Relaxed point defects in Y12Sn5S28 (P1)

Each is one defect in a periodic cell, named by the atoms that it adds and removes. Nearby atoms may have rearranged, and its site needn't be the most stable one. Unless it was free, the lattice is the bulk crystal's, which may come from another functional.

S in place of one Y atom (S57Sn10Y23, charge -3), loosely relaxed in r2SCAN+rVV10:
90
Lattice="4.855 -10.3843 -0.0147 4.8485 -3.1313 -9.9183 14.5452 10.3741 0.0226" pbc="T T T"
Y 9.618 -7.68 -9.574
S 13.911 -0.291 -9.552
S 9.191 -10.507 -9.549
S 21.785 -3.083 -9.382
S 20.014 -0.032 -9.355
Y 14.962 -7.427 -9.338
S 7.29 -5.115 -9.285
S 16.608 -4.961 -9.308
S 10.214 0.005 -9.277
Y 19.787 2.804 -9.331
S 11.981 -3.234 -9.221
S 17.2 1.845 -9.151
S 12.252 -8.513 -9.076
Sn 21.958 0.11 -7.97
Sn 12.242 0.274 -7.961
S 19.033 -2.742 -7.652
S 7.505 -7.9 -7.645
Y 7.599 -0.539 -7.586
Y 17.344 -0.476 -7.617
S 9.292 -2.722 -7.488
S 5.515 -2.521 -7.383
S 12.087 2.569 -7.389
S 10.314 -6.077 -7.255
S 15.233 -2.389 -7.272
S 18.821 4.494 -7.268
S 13.866 -5.889 -7.227
Sn 17.03 -3.996 -7.191
Sn 7.342 -4.066 -7.13
S 15.186 4.428 -7.143
Sn 16.948 2.786 -6.93
Y 16.861 6.536 -6.783
Sn 12.18 -7.676 -6.71
Y 11.94 -3.838 -6.598
S 10.371 -9.51 -6.251
S 15.245 0.943 -6.349
S 19.001 1.207 -6.182
S 9.181 1.069 -6.08
S 21.963 -1.178 -5.974
S 12.173 -1.129 -5.997
S 7.381 -5.381 -5.164
S 12.278 5.02 -5.249
Y 9.426 -7.275 -4.901
Y 14.311 3.087 -4.874
Y 5.03 -6.823 -4.774
S 17.326 -1.589 -4.775
Y 10.011 3.512 -4.824
S 4.23 -3.815 -4.61
S 13.963 -3.792 -4.575
S 7.495 -1.705 -4.62
Y 14.653 -1.049 -4.501
S 15.166 6.881 -4.472
S 12.083 -6.783 -4.306
S 10.407 -3.547 -4.274
Y 4.936 -1.079 -4.321
S 16.958 3.577 -4.272
S 7.122 -8.609 -4.244
Y 19.773 -0.638 -4.244
S 12.012 1.787 -4.179
Y 10.026 -0.754 -4.101
Y 12.643 6.593 -3.055
Sn 17.02 6.89 -2.96
Y 7.65 -3.753 -2.865
S 14.988 1.09 -2.758
Sn 12.423 -3.448 -2.73
S 12.403 -1.037 -2.658
S 2.653 -1.125 -2.595
S 5.301 0.968 -2.611
S 9.192 -6.113 -2.37
S 9.173 1.13 -2.447
S 18.937 1.074 -2.422
S 10.536 4.642 -2.378
S 14.087 4.316 -2.327
S 5.675 -5.831 -2.233
Sn 7.319 -7.579 -2.065
S 15.755 -2.043 -2.083
Sn 12.119 2.916 -2.041
Y 16.853 2.565 -1.664
Y 7.12 2.648 -1.598
S 5.517 -2.663 -1.465
S 9.245 -2.443 -1.247
S 14.232 7.779 -1.237
S 12.055 -5.09 -1.074
S 17.058 5.36 -1.149
S 14.465 -3.059 -0.833
Y 14.272 -0.409 -0.506
Y 4.683 -0.379 -0.343
S 2.469 1.369 -0.175
S 12.167 1.443 -0.19
Y 14.658 10.181 -0.13
Y 9.684 0.025 -0.047

S in place of one Y atom (S57Sn10Y23, charge -5), loosely relaxed in r2SCAN+rVV10:
90
Lattice="4.855 -10.3843 -0.0147 4.8485 -3.1313 -9.9183 14.5452 10.3741 0.0226" pbc="T T T"
Y 5.107 -3.574 -9.83
Y 9.644 -7.63 -9.562
S 20.113 -0.036 -9.638
S 9.275 -10.423 -9.453
S 14.011 -0.088 -9.54
Y 14.564 2.773 -9.547
Y 14.97 -7.417 -9.361
S 16.805 -5.021 -9.393
S 21.884 -2.991 -9.366
Y 19.744 2.811 -9.446
S 7.485 -5.109 -9.271
S 12.114 -3.036 -9.338
S 10.333 0.101 -9.291
S 17.096 1.868 -9.179
S 12.332 -8.472 -9.044
Sn 21.879 0.168 -8.038
Sn 12.307 0.204 -7.896
S 7.47 -7.861 -7.685
S 18.962 4.801 -7.704
S 18.903 -2.507 -7.567
Y 7.629 -0.519 -7.649
Y 17.002 -0.445 -7.633
S 12.363 2.587 -7.629
S 14.991 4.639 -7.566
S 9.371 -2.696 -7.512
S 15.136 -2.569 -7.426
S 10.388 -6.018 -7.256
S 5.672 -2.426 -7.318
S 13.956 -5.913 -7.192
Sn 17.089 -4.026 -7.249
Sn 7.408 -4.098 -7.07
Y 12.038 -3.793 -6.754
Y 16.899 6.505 -6.835
Sn 12.188 -7.665 -6.705
Sn 17.48 2.863 -6.622
S 19.066 0.809 -6.538
S 10.438 -9.451 -6.253
S 15.058 0.902 -6.251
S 21.982 -1.202 -6.093
S 9.313 1.13 -6.119
S 12.165 -1.141 -5.942
Y 14.235 3.283 -5.294
S 7.269 -5.436 -5.161
S 12.129 5.108 -5.221
Y 9.313 -7.241 -4.904
S 4.227 -3.752 -4.701
Y 9.903 3.51 -4.684
S 13.947 -3.705 -4.587
S 7.493 -1.665 -4.581
S 17.136 -1.509 -4.606
S 15.076 6.989 -4.581
S 10.315 -3.571 -4.448
Y 4.858 -1.078 -4.385
S 7.187 -8.742 -4.343
S 12.059 -6.745 -4.28
Y 14.569 -0.883 -4.304
Y 19.801 -0.593 -4.328
Y 9.941 -0.728 -4.178
S 12.071 1.869 -4.218
S 18.325 3.187 -4.106
S 16.488 4.08 -3.93
Sn 16.983 6.787 -3.102
Sn 12.194 -3.409 -2.972
Y 7.609 -3.858 -2.913
Y 12.35 6.758 -2.935
S 2.661 -1.207 -2.642
S 12.264 -1.042 -2.592
S 5.414 0.908 -2.631
S 15.133 1.04 -2.549
S 9.195 1.193 -2.497
S 13.965 4.533 -2.496
S 9.107 -6.249 -2.361
S 10.455 4.593 -2.254
Sn 6.965 -7.72 -2.188
S 19.266 0.894 -2.156
Sn 12.249 2.974 -2.065
S 5.767 -5.664 -2.028
Y 17.224 2.581 -1.707
Y 7.069 2.647 -1.636
S 15.175 -2.558 -1.458
S 5.624 -2.624 -1.443
S 9.283 -2.526 -1.279
S 14.181 7.77 -1.335
S 12.207 -4.94 -1.156
S 17.107 5.48 -1.102
Y 4.716 -0.373 -0.399
Y 14.508 -0.236 -0.305
S 12.2 1.452 -0.252
Y 9.833 -0.077 -0.212
S 2.57 1.38 -0.181

S in place of one Y atom (S57Sn10Y23, charge +2, atomic moments summing to 0.7 μB), loosely relaxed in r2SCAN+rVV10:
90
Lattice="4.855 -10.3843 -0.0147 4.8485 -3.1313 -9.9183 14.5452 10.3741 0.0226" pbc="T T T"
S 11.84 -3.886 -9.711
S 13.76 -0.534 -9.689
S 9.068 -10.539 -9.558
S 19.949 0.075 -9.376
Y 9.699 -7.83 -9.334
Y 15.043 -7.467 -9.315
S 7.141 -4.981 -9.297
S 16.785 -5.041 -9.256
S 21.716 -3.081 -9.251
S 10.258 -0.032 -9.313
Y 19.868 2.986 -9.283
S 12.367 -8.488 -9.095
S 17.322 1.862 -9.109
Sn 21.848 0.138 -7.956
Sn 12.296 0.218 -7.985
S 7.504 -7.872 -7.567
S 9.328 -2.711 -7.591
Y 7.701 -0.487 -7.584
Y 17.302 -0.427 -7.548
S 12.272 2.53 -7.515
S 15.203 4.524 -7.483
S 18.928 -2.678 -7.411
S 15.09 -2.422 -7.386
S 10.313 -6.041 -7.27
S 5.519 -2.382 -7.315
S 13.954 -5.889 -7.197
S 18.838 4.579 -7.236
Sn 7.321 -3.976 -7.132
Sn 16.899 -3.959 -7.127
Sn 16.992 2.859 -6.938
Sn 12.216 -7.624 -6.753
Y 16.883 6.541 -6.668
Y 11.976 -3.946 -6.619
S 10.384 -9.411 -6.45
S 15.2 0.95 -6.358
S 12.13 -1.217 -6.061
S 9.288 1.188 -6.123
S 18.95 1.221 -6.119
S 21.835 -1.127 -5.958
Y 14.146 3.264 -5.346
S 7.338 -5.339 -5.196
S 12.094 5.059 -5.186
Y 9.325 -7.295 -4.974
Y 4.961 -6.735 -4.727
S 7.492 -1.574 -4.616
S 17.146 -1.582 -4.598
Y 4.886 -0.998 -4.586
Y 9.856 3.526 -4.608
S 13.858 -3.817 -4.494
S 4.275 -3.739 -4.471
S 10.217 -3.53 -4.501
Y 14.511 -1.072 -4.544
S 16.806 3.65 -4.461
S 11.992 -6.698 -4.369
S 15.139 6.91 -4.448
S 12.043 1.807 -4.26
S 7.014 -8.505 -4.168
Y 10.019 -0.654 -4.188
Y 19.659 -0.575 -4.147
Y 7.71 -3.694 -2.964
Y 12.708 6.623 -3.001
Sn 12.014 -3.469 -2.919
Sn 16.966 6.974 -2.915
S 5.248 0.986 -2.759
S 2.761 -1.057 -2.639
S 12.396 -1.121 -2.598
S 9.19 1.254 -2.555
S 14.277 4.254 -2.563
S 9.236 -6.052 -2.409
S 15.02 0.79 -2.409
S 18.799 1.213 -2.42
S 5.679 -5.595 -2.173
Sn 13.009 2.285 -2.13
S 10.897 4.573 -2.132
Sn 7.286 -7.391 -2.047
Y 6.995 2.689 -1.739
Y 16.777 2.763 -1.681
S 15.493 -2.673 -1.488
S 9.468 -2.515 -1.363
S 14.245 7.921 -1.289
S 12.191 -5.02 -1.155
S 17.148 5.507 -1.068
S 6.097 -2.358 -0.827
S 10.119 5.882 -0.758
Y 4.382 -0.212 -0.471
Y 9.829 -0.05 -0.246
S 2.34 1.548 -0.171
Y 14.31 -0.537 -0.059
Y 19.408 -0.028 -0.088
S 12.203 1.4 -0.109

S in place of one Y atom (S57Sn10Y23, charge -2, atomic moments summing to 0.7 μB), loosely relaxed in r2SCAN+rVV10:
90
Lattice="4.855 -10.3843 -0.0147 4.8485 -3.1313 -9.9183 14.5452 10.3741 0.0226" pbc="T T T"
S 9.168 -10.522 -9.555
Y 9.628 -7.704 -9.583
S 13.94 -0.267 -9.561
Y 15.021 -7.417 -9.407
S 21.768 -3.071 -9.376
S 7.235 -5.098 -9.303
S 16.616 -4.95 -9.319
S 11.985 -3.212 -9.29
S 19.998 -0.014 -9.341
S 10.268 0.057 -9.32
Y 19.803 2.843 -9.315
S 12.275 -8.515 -9.097
S 17.215 1.852 -9.124
Sn 21.947 0.116 -7.96
Sn 12.271 0.279 -7.964
S 7.511 -7.892 -7.643
S 19.006 -2.737 -7.608
Y 7.563 -0.532 -7.567
Y 17.329 -0.477 -7.633
S 9.269 -2.713 -7.526
S 5.481 -2.511 -7.392
S 12.142 2.58 -7.429
S 10.328 -6.062 -7.301
S 13.902 -5.905 -7.274
S 15.21 -2.395 -7.277
Sn 7.311 -4.058 -7.151
Sn 17.001 -4.003 -7.181
S 18.828 4.478 -7.227
S 15.215 4.43 -7.108
Sn 16.975 2.77 -6.884
Sn 12.195 -7.661 -6.751
Y 16.896 6.552 -6.764
Y 11.972 -3.833 -6.715
S 10.362 -9.472 -6.269
S 15.241 0.91 -6.34
S 18.99 1.155 -6.151
S 9.191 1.078 -6.097
S 21.935 -1.162 -5.957
S 12.153 -1.139 -6.01
S 12.266 4.997 -5.251
S 7.348 -5.373 -5.18
Y 9.426 -7.229 -4.933
Y 14.283 3.046 -4.914
Y 9.997 3.502 -4.822
Y 5.027 -6.868 -4.731
S 17.25 -1.659 -4.661
S 4.258 -3.788 -4.594
S 13.923 -3.816 -4.596
S 7.471 -1.653 -4.636
S 10.263 -3.567 -4.467
Y 14.606 -1.074 -4.498
S 15.186 6.862 -4.457
S 12.082 -6.753 -4.329
Y 4.909 -1.014 -4.324
S 16.934 3.559 -4.276
S 7.162 -8.588 -4.222
Y 19.72 -0.681 -4.21
S 11.997 1.737 -4.18
Y 10.009 -0.721 -4.091
Sn 12.143 -3.552 -2.974
Y 12.686 6.509 -3.033
Sn 17.053 6.909 -2.953
Y 7.57 -3.723 -2.895
S 14.996 0.981 -2.73
S 12.432 -1.182 -2.628
S 2.634 -1.101 -2.584
S 5.312 1.019 -2.597
S 18.921 1.114 -2.452
S 9.177 1.17 -2.456
S 9.229 -6.028 -2.377
S 14.122 4.236 -2.353
S 10.562 4.636 -2.37
S 5.695 -5.831 -2.223
Sn 7.387 -7.54 -2.056
Sn 12.123 2.886 -2.054
S 15.716 -2.278 -1.85
Y 16.806 2.555 -1.654
Y 7.142 2.722 -1.607
S 5.497 -2.649 -1.452
S 9.291 -2.431 -1.352
S 17.05 5.363 -1.154
S 14.19 7.809 -1.238
S 12.298 -4.94 -1.094
Y 14.28 -0.404 -0.456
Y 4.654 -0.36 -0.363
S 14.768 -3.071 -0.278
S 2.472 1.407 -0.172
S 12.169 1.424 -0.2
Y 14.649 10.235 -0.152
Y 9.69 0.036 -0.071

S in place of one Y atom (S57Sn10Y23, charge -4, atomic moments summing to 0.7 μB), loosely relaxed in r2SCAN+rVV10:
90
Lattice="4.855 -10.3843 -0.0147 4.8485 -3.1313 -9.9183 14.5452 10.3741 0.0226" pbc="T T T"
Y 5.096 -3.532 -9.878
S 20.138 -0.064 -9.674
Y 9.648 -7.643 -9.567
S 9.269 -10.44 -9.467
S 14.02 -0.068 -9.512
Y 14.536 2.774 -9.522
Y 19.782 2.806 -9.45
Y 14.971 -7.424 -9.353
S 16.892 -5.066 -9.353
S 21.876 -3.031 -9.355
S 7.447 -5.093 -9.266
S 12.119 -3.016 -9.337
S 10.311 0.098 -9.315
S 17.108 1.833 -9.196
S 12.326 -8.47 -9.06
Sn 21.881 0.163 -8.047
Sn 12.265 0.194 -7.919
S 7.478 -7.863 -7.705
S 18.935 -2.615 -7.577
Y 7.582 -0.518 -7.648
Y 17.051 -0.491 -7.601
S 12.372 2.571 -7.594
S 18.939 4.723 -7.642
S 9.361 -2.671 -7.515
S 15.121 -2.57 -7.429
S 15.242 4.412 -7.352
S 10.386 -6.002 -7.266
S 5.636 -2.457 -7.334
S 13.954 -5.9 -7.202
Sn 17.036 -4.028 -7.216
Sn 7.413 -4.083 -7.069
Y 12.043 -3.779 -6.752
Sn 17.476 2.816 -6.777
Y 16.931 6.535 -6.804
Sn 12.179 -7.652 -6.719
S 19.118 0.803 -6.578
S 10.425 -9.431 -6.261
S 15.175 0.934 -6.218
S 21.994 -1.186 -6.088
S 9.296 1.141 -6.132
S 12.196 -1.117 -5.938
S 7.254 -5.432 -5.171
S 12.155 5.089 -5.201
Y 14.192 3.18 -5.12
Y 9.314 -7.21 -4.901
S 4.244 -3.712 -4.671
Y 9.886 3.534 -4.689
S 13.956 -3.707 -4.569
S 7.481 -1.655 -4.591
S 17.156 -1.527 -4.638
S 15.091 7.017 -4.555
S 10.316 -3.56 -4.457
S 7.204 -8.74 -4.351
Y 4.855 -1.027 -4.37
S 18.264 3.181 -4.365
S 12.055 -6.741 -4.277
Y 14.595 -0.894 -4.316
Y 19.821 -0.577 -4.334
Y 9.945 -0.721 -4.189
S 12.001 1.841 -4.166
S 16.477 4.111 -3.94
Sn 16.996 6.851 -3.081
Sn 12.183 -3.408 -2.968
Y 7.541 -3.852 -2.917
Y 12.356 6.763 -2.923
S 2.655 -1.158 -2.615
S 12.282 -1.042 -2.585
S 5.409 0.94 -2.615
S 15.142 1.1 -2.625
S 9.189 1.168 -2.475
S 13.952 4.515 -2.469
S 9.063 -6.208 -2.359
Sn 6.973 -7.699 -2.206
S 19.224 0.925 -2.201
S 10.438 4.613 -2.237
S 5.649 -5.723 -2.105
Sn 12.202 2.979 -2.026
Y 17.246 2.658 -1.763
Y 7.101 2.64 -1.624
S 5.61 -2.616 -1.42
S 15.203 -2.538 -1.41
S 9.283 -2.55 -1.285
S 14.179 7.769 -1.314
S 12.205 -4.941 -1.151
S 17.107 5.502 -1.111
Y 4.7 -0.355 -0.392
Y 14.512 -0.166 -0.367
Y 9.834 -0.128 -0.223
S 2.546 1.399 -0.195
S 12.184 1.439 -0.229

S in place of one Sn atom (S57Sn9Y24, charge +2), loosely relaxed in r2SCAN+rVV10:
90
Lattice="4.855 -10.3843 -0.0147 4.8485 -3.1313 -9.9183 14.5452 10.3741 0.0226" pbc="T T T"
S 9.11 -10.445 -9.663
Y 9.682 -7.665 -9.692
S 13.994 -0.132 -9.509
S 20.012 0.168 -9.479
Y 14.466 2.683 -9.514
Y 19.838 3.047 -9.481
S 7.148 -5.002 -9.37
S 21.745 -2.981 -9.443
Y 14.996 -7.46 -9.335
S 16.931 -5.057 -9.274
S 12.117 -3.04 -9.259
S 10.261 0.028 -9.325
S 12.299 -8.512 -9.133
S 17.155 1.921 -9.121
Sn 21.907 0.196 -8.016
Sn 12.218 0.139 -7.941
S 7.509 -7.798 -7.814
Y 7.602 -0.509 -7.574
Y 17.249 -0.504 -7.628
S 12.368 2.512 -7.573
S 9.255 -2.723 -7.483
S 19.048 -2.673 -7.472
S 10.368 -6.001 -7.371
S 5.394 -2.516 -7.295
S 15.227 -2.46 -7.343
S 15.232 4.397 -7.286
S 13.975 -5.88 -7.241
Sn 7.269 -4.059 -7.171
S 18.848 4.477 -7.19
Sn 17.05 -4.014 -7.127
Y 16.94 6.608 -6.911
Sn 12.212 -7.622 -6.798
Sn 17.067 2.768 -6.782
Y 12.031 -3.834 -6.693
S 10.376 -9.409 -6.337
S 15.282 0.93 -6.299
S 19.004 1.084 -6.211
S 9.276 1.162 -6.163
S 21.903 -1.118 -6.027
S 12.202 -1.152 -5.945
S 7.261 -5.36 -5.181
S 12.273 5.074 -5.128
Y 9.417 -7.143 -5.002
Y 14.239 3.103 -4.968
Y 5.093 -7.082 -4.688
S 7.482 -1.64 -4.664
Y 9.914 3.58 -4.705
S 13.961 -3.804 -4.551
S 17.202 -1.714 -4.602
S 4.095 -3.686 -4.509
S 10.289 -3.557 -4.444
Y 14.6 -1.046 -4.396
Y 4.962 -0.913 -4.416
S 15.415 6.804 -4.377
S 12.052 -6.772 -4.342
S 16.938 3.623 -4.344
S 7.274 -8.714 -4.198
Y 10.004 -0.68 -4.168
Y 19.622 -0.714 -4.217
S 11.974 1.797 -4.212
S 17.07 7.018 -3.218
Sn 12.175 -3.452 -2.956
Y 7.658 -3.719 -2.888
Y 12.289 6.651 -2.78
S 2.624 -1.368 -2.746
S 14.989 0.999 -2.667
S 12.347 -1.093 -2.595
S 18.948 1.219 -2.554
S 5.296 0.935 -2.543
S 9.27 -6.058 -2.41
S 9.189 1.139 -2.446
S 14.069 4.375 -2.404
S 5.736 -5.818 -2.28
S 10.498 4.534 -2.176
Sn 7.427 -7.539 -2.058
Sn 12.224 2.858 -2.061
Y 16.793 2.67 -1.737
Y 7.135 2.627 -1.626
S 5.571 -2.599 -1.477
S 15.18 -2.636 -1.373
S 17.074 5.64 -1.439
S 14.123 7.995 -1.369
S 9.333 -2.51 -1.242
S 12.211 -4.982 -1.146
Y 14.33 -0.343 -0.387
Y 4.8 -0.361 -0.257
Y 4.92 -10.369 -0.202
S 2.511 1.369 -0.198
S 12.19 1.43 -0.182
Y 9.825 -0.087 -0.14

S in place of one Sn atom (S57Sn9Y24, charge +1, atomic moments summing to 0.7 μB), relaxed in r2SCAN+rVV10:
90
Lattice="4.855 -10.3843 -0.0147 4.8485 -3.1313 -9.9183 14.5452 10.3741 0.0226" pbc="T T T"
S 9.16 -10.517 -9.571
Y 9.628 -7.689 -9.649
S 21.762 -3.022 -9.458
S 13.985 -0.126 -9.519
Y 14.469 2.689 -9.527
Y 19.865 2.959 -9.451
Y 14.988 -7.452 -9.362
S 7.202 -5.051 -9.37
S 19.959 0.06 -9.373
S 16.921 -5.051 -9.29
S 12.105 -3.038 -9.296
S 10.259 0.043 -9.339
S 12.3 -8.504 -9.137
S 17.146 1.922 -9.101
Sn 21.915 0.191 -7.997
Sn 12.211 0.161 -7.949
S 7.511 -7.825 -7.675
Y 7.596 -0.511 -7.603
Y 17.275 -0.499 -7.628
S 12.356 2.53 -7.601
S 9.278 -2.715 -7.514
S 19.027 -2.688 -7.503
S 10.374 -5.995 -7.369
S 5.452 -2.507 -7.351
S 15.224 -2.456 -7.359
S 13.977 -5.876 -7.252
S 15.222 4.393 -7.277
Sn 7.3 -4.062 -7.19
S 18.84 4.487 -7.188
Sn 17.038 -4.023 -7.134
Y 16.926 6.611 -6.894
Sn 12.218 -7.618 -6.802
Sn 17.06 2.778 -6.755
Y 12.027 -3.816 -6.723
S 10.401 -9.405 -6.332
S 15.271 0.937 -6.29
S 18.987 1.114 -6.19
S 9.279 1.16 -6.166
S 12.203 -1.137 -5.957
S 21.91 -1.119 -6.03
S 7.27 -5.332 -5.181
S 12.268 5.072 -5.13
Y 9.398 -7.144 -5.022
Y 14.267 3.127 -4.926
Y 5.08 -7.018 -4.687
S 7.484 -1.633 -4.663
Y 9.912 3.58 -4.707
S 13.959 -3.793 -4.576
S 4.076 -3.64 -4.569
S 17.201 -1.69 -4.608
S 10.29 -3.55 -4.466
S 15.395 6.886 -4.457
Y 14.605 -1.031 -4.39
Y 4.947 -0.919 -4.443
S 12.051 -6.769 -4.346
S 16.933 3.633 -4.302
S 7.252 -8.666 -4.219
Y 9.997 -0.683 -4.174
Y 19.647 -0.691 -4.237
S 11.981 1.812 -4.217
S 17.051 7.081 -3.244
Sn 12.176 -3.452 -2.985
Y 7.618 -3.711 -2.884
S 2.63 -1.259 -2.811
Y 12.329 6.666 -2.79
S 14.98 1.015 -2.665
S 12.343 -1.093 -2.605
S 5.301 0.947 -2.572
S 9.191 1.157 -2.464
S 18.962 1.197 -2.528
S 9.261 -6.044 -2.418
S 14.067 4.392 -2.374
S 5.721 -5.823 -2.266
S 10.5 4.553 -2.186
Sn 7.418 -7.534 -2.071
Sn 12.225 2.875 -2.063
Y 7.124 2.629 -1.635
Y 16.831 2.624 -1.646
S 5.528 -2.635 -1.478
S 15.192 -2.63 -1.384
S 9.321 -2.496 -1.264
S 14.174 7.932 -1.345
S 12.212 -4.972 -1.165
S 17.072 5.344 -1.146
Y 14.335 -0.331 -0.395
Y 4.771 -0.384 -0.307
Y 4.951 -10.427 -0.209
Y 9.816 -0.075 -0.156
S 2.519 1.368 -0.215
S 12.178 1.437 -0.192

Y in place of one S atom (S55Sn10Y25, charge +1), loosely relaxed in r2SCAN+rVV10:
90
Lattice="4.855 -10.3843 -0.0147 4.8485 -3.1313 -9.9183 14.5452 10.3741 0.0226" pbc="T T T"
Y 14.515 2.701 -9.827
Y 9.616 -7.55 -9.523
S 14.104 -0.111 -9.548
S 9.209 -10.364 -9.375
Y 14.918 -7.425 -9.397
S 12.12 -2.947 -9.419
S 10.3 0.087 -9.378
S 16.826 -5.01 -9.319
S 21.804 -2.855 -9.32
S 17.175 1.983 -9.255
S 7.25 -5.031 -9.242
S 19.953 0.19 -9.2
Y 19.861 3.043 -9.203
S 12.251 -8.459 -9.066
Sn 12.271 0.088 -8.006
Y 17.112 -0.453 -7.857
Sn 7.398 -10.076 -7.838
S 12.445 2.507 -7.751
S 15.043 4.763 -7.825
Y 7.463 -0.461 -7.588
S 7.515 -7.733 -7.493
S 9.276 -2.605 -7.516
S 15.146 -2.468 -7.465
S 18.896 -2.499 -7.388
S 5.455 -2.447 -7.379
S 10.397 -5.976 -7.284
S 18.813 4.711 -7.259
S 14.023 -5.946 -7.16
Sn 16.971 -3.981 -7.159
Sn 7.318 -3.937 -7.09
Sn 16.939 3.072 -7.05
Y 12.081 -3.794 -6.823
Y 16.811 6.703 -6.762
Sn 12.236 -7.615 -6.683
S 10.377 -9.401 -6.174
S 15.031 0.666 -6.191
S 9.29 1.102 -6.186
S 18.935 1.135 -6.083
S 12.071 -1.161 -5.987
S 7.413 -11.476 -5.922
Y 14.096 3.2 -5.669
S 7.293 -5.296 -5.152
S 12.17 5.091 -5.153
Y 9.383 -7.138 -4.908
Y 4.935 -6.636 -4.689
S 4.15 -3.775 -4.571
S 13.872 -3.76 -4.604
S 10.223 -3.628 -4.551
S 7.384 -1.681 -4.639
S 17.056 -1.573 -4.52
Y 10.002 3.354 -4.526
Y 16.898 1.109 -4.359
S 15.083 6.769 -4.431
S 12.075 -6.769 -4.261
Y 9.864 -0.782 -4.25
S 7.034 -8.467 -4.209
Y 14.251 -1.084 -4.19
Y 4.868 -0.988 -4.242
Y 19.791 -0.801 -4.204
S 12.279 1.876 -4.195
S 16.74 3.681 -3.856
Sn 12.051 -3.498 -3.042
Sn 16.947 6.883 -2.917
Y 7.491 -3.709 -2.835
Y 12.271 6.724 -2.85
S 12.074 -1.124 -2.554
S 5.188 1.088 -2.59
S 9.239 1.208 -2.61
S 2.543 -1.113 -2.536
S 15.086 0.909 -2.38
S 18.846 1.049 -2.418
S 9.145 -5.962 -2.334
S 5.578 -5.791 -2.153
S 10.742 4.524 -2.206
Sn 13.023 3.171 -2.132
Sn 7.317 -7.473 -2.037
S 15.077 -2.526 -1.598
Y 7.166 2.564 -1.63
S 5.456 -2.535 -1.444
S 9.208 -2.48 -1.255
Y 16.907 2.646 -1.27
S 12.159 -5.001 -1.217
S 14.088 7.784 -1.229
S 16.987 5.465 -1.016
S 12.3 1.509 -0.383
Y 4.67 -0.248 -0.32
Y 9.939 -0.003 -0.298
S 2.406 1.441 -0.174
Y 14.366 -0.409 -0.113
Y 14.675 10.167 -0.093

Y in place of one S atom (S55Sn10Y25, charge +3), loosely relaxed in r2SCAN+rVV10:
90
Lattice="4.855 -10.3843 -0.0147 4.8485 -3.1313 -9.9183 14.5452 10.3741 0.0226" pbc="T T T"
Y 14.898 -3.409 -9.726
Y 14.58 3.101 -9.621
S 9.185 -10.532 -9.525
Y 9.693 -7.794 -9.529
S 12.401 -8.439 -9.429
Y 15.029 -7.387 -9.369
S 10.345 0.093 -9.412
S 19.979 0.077 -9.366
Y 19.794 2.957 -9.368
S 17.195 -5.052 -9.256
S 12.166 -2.953 -9.269
S 21.787 -2.997 -9.325
S 7.065 -4.993 -9.231
S 17.072 1.944 -9.108
Sn 21.924 0.167 -7.959
Y 7.529 -0.335 -7.783
S 7.55 -7.836 -7.642
Y 17.403 -0.448 -7.55
S 12.436 2.57 -7.632
S 10.283 -5.834 -7.54
S 14.222 -5.525 -7.515
S 19.105 -2.62 -7.508
S 9.258 -2.547 -7.462
Sn 11.503 0.425 -7.367
S 5.536 -2.314 -7.284
S 15.37 -2.337 -7.278
S 15.199 4.408 -7.235
S 18.791 4.504 -7.245
Sn 17.165 -3.958 -7.083
Sn 7.302 -3.913 -7.106
Sn 12.297 -7.418 -7.002
Y 12.005 -3.82 -6.73
Sn 17.03 2.764 -6.732
Y 16.87 6.576 -6.72
S 10.434 -9.428 -6.326
S 15.256 0.949 -6.294
S 19.028 1.211 -6.157
S 9.428 0.966 -6.122
S 21.852 -1.152 -5.992
S 12.401 -1.195 -5.922
Y 9.412 -7.162 -5.227
S 7.354 -5.335 -5.223
S 12.273 5.088 -5.124
Y 14.717 -6.576 -4.871
Y 14.263 3.13 -4.861
Y 5.065 -6.852 -4.772
S 4.293 -3.77 -4.591
S 14.02 -3.739 -4.633
S 17.289 -1.573 -4.613
Y 4.827 -1.019 -4.577
S 10.328 -3.512 -4.418
S 7.533 -1.667 -4.354
S 15.164 6.857 -4.434
S 7.251 -8.609 -4.308
S 12.043 -6.582 -4.282
Y 14.749 -0.962 -4.281
S 16.921 3.676 -4.29
S 11.853 1.911 -4.157
Y 10.226 -0.694 -4.081
Y 19.773 -0.673 -4.132
Sn 12.276 -3.471 -3.009
Sn 17.051 6.921 -2.986
Y 7.658 -4.011 -2.858
Y 12.491 6.731 -2.864
S 14.954 1.169 -2.663
S 2.746 -1.103 -2.596
S 9.312 -6.213 -2.503
S 12.422 -1.1 -2.524
S 5.345 0.837 -2.475
S 18.975 1.215 -2.471
S 5.672 -5.865 -2.276
S 14.048 4.427 -2.323
S 10.408 4.598 -2.152
Sn 7.341 -7.591 -2.142
S 9.197 1.123 -2.149
Sn 12.171 2.975 -2.002
Y 7.351 -0.751 -1.861
Y 6.993 2.855 -1.831
Y 16.895 2.689 -1.655
S 15.323 -2.405 -1.528
S 5.601 -2.68 -1.336
S 9.381 -2.479 -1.325
S 14.207 7.949 -1.266
S 12.293 -4.879 -1.075
S 17.099 5.459 -1.118
Y 14.411 -0.14 -0.362
Y 4.449 -0.485 -0.154
S 2.484 1.425 -0.213
Y 4.929 -10.398 -0.146
S 12.123 1.524 -0.131
